Relaxed point defects in AgGaTeSe (I212121)

Each is one defect in a periodic cell, named by the atoms that it adds and removes. Nearby atoms may have rearranged, and its site needn't be the most stable one. Unless it was free, the lattice is the bulk crystal's, which may come from another functional.

One interstitial N atom (Ag12Ga12NSe12Te12, charge +1), loosely relaxed in HSE06:
49
Lattice="-3.027 -9.4271 -5.7189 3.027 -9.4271 5.7189 -12.1082 0 0" pbc="T T T"
Ag -3.03 -7.997 -4.461
Ag -9.02 -7.931 -4.448
Ga -12.102 -11.094 -4.324
Ga -6.051 -11.047 -4.33
Te -13.552 -6.338 -2.957
Te -7.489 -12.639 -2.833
Te -10.662 -9.476 -2.787
Te -4.657 -9.459 -2.821
Te -7.52 -6.288 -2.841
Te -13.399 -12.63 -2.676
Ag -8.595 -10.639 -1.399
Ga -12.096 -7.787 -1.368
Ga -5.985 -7.751 -1.357
Ag -9.198 -4.644 -1.381
Ga -6.046 -14.231 -1.347
Ag -3.08 -11.087 -1.286
Ag -2.905 -4.697 -1.297
Ga -11.977 -14.224 -1.122
Se -1.697 -9.017 -0.164
Se -7.606 -2.941 -0.053
Se -7.56 -15.581 -0.023
Se -1.519 -15.584 0.021
N -10.597 -13.407 -0.002
Se -4.54 -12.894 -0.003
Se -10.601 -11.636 -0.006
Se -10.592 -6.477 -0.002
Se -4.537 -6.373 -0.002
Se -10.591 -0.358 -0.001
Se -4.54 -0.321 0
Se -1.472 -2.939 0.051
Se -7.379 -9.014 0.162
Ga -9.214 -14.221 1.118
Ga -3.033 -14.23 1.341
Ag -5.997 -11.086 1.282
Ag -6.171 -4.699 1.294
Ag -0.479 -10.63 1.412
Ga -9.087 -7.783 1.365
Ga -3.091 -7.753 1.353
Ag 0.119 -4.646 1.375
Te -7.788 -12.628 2.671
Te -1.59 -12.64 2.831
Te -10.517 -9.466 2.793
Te -4.421 -9.46 2.819
Te -1.556 -6.291 2.838
Te -7.632 -6.337 2.956
Ga -9.082 -11.093 4.324
Ga -3.027 -11.047 4.33
Ag -0.06 -7.931 4.449
Ag -6.046 -7.996 4.459

One interstitial N atom (Ag12Ga12NSe12Te12, atomic moments summing to 0.7 μB), relaxed in HSE06:
49
Lattice="-3.027 -9.4271 -5.7189 3.027 -9.4271 5.7189 -12.1082 0 0" pbc="T T T"
Ag -3.006 -7.987 -4.457
Ag -8.966 -7.857 -4.506
Ga -12.088 -11.067 -4.308
Ga -6.035 -11.051 -4.342
Te -7.493 -12.613 -2.857
Te -10.656 -9.381 -2.92
Te -13.557 -6.334 -2.913
Te -4.656 -9.454 -2.828
Te -7.508 -6.264 -2.824
Te -13.368 -12.638 -2.674
Ga -6.057 -14.195 -1.364
Ag -8.689 -10.65 -1.45
Ga -12.093 -7.834 -1.387
Ag -9.242 -4.651 -1.368
Ag -3.054 -11.079 -1.297
Ga -5.999 -7.767 -1.346
Ag -2.913 -4.684 -1.284
Ga -11.959 -14.261 -1.123
Se -7.55 -15.565 -0.055
Se -1.657 -9.065 -0.121
Se -7.624 -2.942 -0.052
N -10.597 -13.533 0
Se -4.536 -12.878 -0.003
Se -10.6 -11.728 -0.011
Se -10.592 -6.525 -0.001
Se -4.539 -6.39 -0.001
Se -1.452 -2.941 0.049
Se -10.592 -0.363 0
Se -4.54 -0.334 0
Se -1.528 -15.569 0.053
Se -7.415 -9.061 0.121
Ga -9.231 -14.257 1.121
Ag -6.02 -11.083 1.291
Ga -3.078 -7.77 1.342
Ag -6.165 -4.686 1.283
Ga -3.02 -14.197 1.36
Ga -9.09 -7.833 1.385
Ag 0.163 -4.656 1.364
Ag -0.383 -10.65 1.457
Te -7.82 -12.635 2.669
Te -4.421 -9.455 2.825
Te -1.572 -6.268 2.823
Te -1.589 -12.616 2.856
Te -10.528 -9.376 2.92
Te -7.629 -6.335 2.914
Ga -9.096 -11.065 4.307
Ga -3.043 -11.051 4.341
Ag -6.069 -7.986 4.457
Ag -0.114 -7.859 4.505

One interstitial N atom (Ag12Ga12NSe12Te12, charge -1), relaxed in HSE06:
49
Lattice="-3.027 -9.4271 -5.7189 3.027 -9.4271 5.7189 -12.1082 0 0" pbc="T T T"
Ag -8.806 -7.788 -4.627
Ag -2.983 -7.941 -4.484
Ga -5.993 -11.077 -4.341
Ga -12.069 -11.042 -4.309
Te -10.669 -9.237 -3.092
Te -7.492 -12.594 -2.884
Te -4.639 -9.435 -2.852
Te -13.566 -6.338 -2.858
Te -7.486 -6.243 -2.813
Te -13.339 -12.611 -2.662
Ag -8.897 -10.699 -1.595
Ga -6.078 -14.167 -1.36
Ga -12.12 -7.901 -1.386
Ag -9.324 -4.696 -1.371
Ag -3.036 -11.043 -1.289
Ga -6.021 -7.807 -1.339
Ag -2.939 -4.68 -1.257
Ga -11.895 -14.245 -1.135
Se -7.662 -2.975 -0.065
Se -7.536 -15.544 -0.038
Se -1.533 -15.535 0.032
N -10.586 -13.598 -0.002
Se -4.54 -12.852 0.001
Se -10.58 -11.722 0.02
Se -7.494 -9.153 0.012
Se -1.586 -9.154 -0.018
Se -10.596 -6.605 0.002
Se -4.539 -6.445 0
Se -10.594 -0.368 -0.003
Se -4.537 -0.404 -0.004
Se -1.415 -2.976 0.063
Ga -9.281 -14.255 1.132
Ag -6.053 -11.042 1.288
Ga -3.055 -7.808 1.337
Ag -6.137 -4.681 1.253
Ga -2.998 -14.169 1.356
Ga -9.066 -7.901 1.384
Ag 0.249 -4.689 1.376
Ag -0.197 -10.698 1.592
Te -7.844 -12.622 2.666
Te -4.442 -9.436 2.845
Te -1.592 -6.244 2.811
Te -1.592 -12.598 2.884
Te -7.622 -6.338 2.854
Te 1.589 -9.236 3.088
Ga -3.088 -11.076 4.338
Ga -9.118 -11.045 4.303
Ag -6.096 -7.942 4.476
Ag -0.264 -7.782 4.625

One interstitial N atom (Ag12Ga12NSe12Te12, charge -2, atomic moments summing to 0.7 μB), relaxed in HSE06:
49
Lattice="-3.027 -9.4271 -5.7189 3.027 -9.4271 5.7189 -12.1082 0 0" pbc="T T T"
Ga -12.181 -10.94 -4.347
Ag -3.067 -7.907 -4.255
Ag -8.955 -7.76 -4.317
Te -4.809 -9.584 -2.995
Te -10.722 -9.347 -2.868
Te -1.517 -6.188 -2.755
Te -1.47 -12.462 -2.718
Te -7.377 -6.209 -2.726
Te -7.517 -12.42 -2.506
Ga -12.133 -14.199 -1.415
Ga -5.963 -7.968 -1.38
Ga -6.149 -14.233 -1.321
Ga -12.192 -7.828 -1.342
Ag -9.238 -4.674 -1.314
Ag -3.183 -4.469 -1.346
Ag -3.3 -10.923 -1.17
Ag -9.366 -10.883 -1.068
Ga -5.688 -1.989 -0.984
Se -1.468 -15.602 -0.057
Se -10.594 -12.967 -0.002
Se -4.539 -12.99 -0.004
Se -7.564 -9.218 0.004
Se -1.515 -9.218 -0.008
Se -10.593 -6.55 -0.002
Se -4.54 -6.618 -0.003
N -4.541 -3.206 -0.002
Se -7.763 -2.899 0.026
Se -1.318 -2.898 -0.03
Se -10.594 -0.129 -0.003
Se -4.541 -0.059 -0.003
Se -7.611 -15.603 0.052
Ga -3.394 -1.989 0.98
Ag 0.286 -10.884 1.064
Ag -5.781 -10.925 1.165
Ga -2.932 -14.234 1.316
Ga -8.996 -7.828 1.338
Ag 0.159 -4.675 1.308
Ag -5.898 -4.47 1.343
Ga -9.054 -14.2 1.411
Ga -3.118 -7.968 1.374
Te -1.564 -12.421 2.502
Te -7.612 -12.461 2.713
Te -1.706 -6.208 2.719
Te -7.564 -6.188 2.751
Te -10.467 -9.346 2.864
Te -4.273 -9.585 2.989
Ga -9.008 -10.939 4.343
Ag -6.013 -7.907 4.251
Ag -0.126 -7.758 4.311

One interstitial N atom (Ag12Ga12NSe12Te12, charge -3), relaxed in HSE06:
49
Lattice="-3.027 -9.4271 -5.7189 3.027 -9.4271 5.7189 -12.1082 0 0" pbc="T T T"
Ga -12.211 -10.927 -4.363
Ag -8.954 -7.773 -4.277
Ag -3.066 -7.886 -4.211
Te -4.817 -9.593 -2.988
Te -10.736 -9.365 -2.85
Te -1.481 -12.456 -2.705
Te -7.361 -6.201 -2.718
Te -1.523 -6.157 -2.71
Te -7.474 -12.418 -2.438
Ga -12.13 -14.205 -1.429
Ga -5.968 -7.977 -1.376
Ga -6.171 -14.256 -1.289
Ga -12.192 -7.821 -1.338
Ag -9.22 -4.653 -1.297
Ag -3.253 -4.478 -1.343
Ag -9.364 -10.908 -1.069
Ag -3.322 -10.937 -1.147
Ga -5.641 -2.007 -0.967
Se -1.452 -15.639 -0.091
Se -10.593 -12.992 -0.002
Se -4.541 -13.037 -0.002
Se -7.573 -9.221 0.005
Se -1.507 -9.224 -0.01
Se -4.542 -6.639 -0.002
Se -10.594 -6.538 -0.002
N -4.542 -3.17 -0.002
Se -7.8 -2.858 0.022
Se -1.281 -2.859 -0.028
Se -10.595 -0.068 -0.001
Se -4.538 -0.009 -0.005
Se -7.627 -15.637 0.085
Ga -3.44 -2.007 0.96
Ag -5.758 -10.936 1.142
Ag 0.282 -10.91 1.066
Ga -2.909 -14.257 1.282
Ga -8.998 -7.821 1.335
Ag 0.14 -4.651 1.292
Ag -5.832 -4.474 1.342
Ga -9.057 -14.206 1.425
Ga -3.112 -7.977 1.369
Te -1.607 -12.423 2.435
Te -7.599 -12.457 2.701
Te -7.556 -6.158 2.708
Te -1.721 -6.2 2.712
Te -10.453 -9.367 2.847
Te -4.261 -9.592 2.981
Ag -6.012 -7.888 4.21
Ag -0.126 -7.77 4.267
Ga -8.977 -10.927 4.359
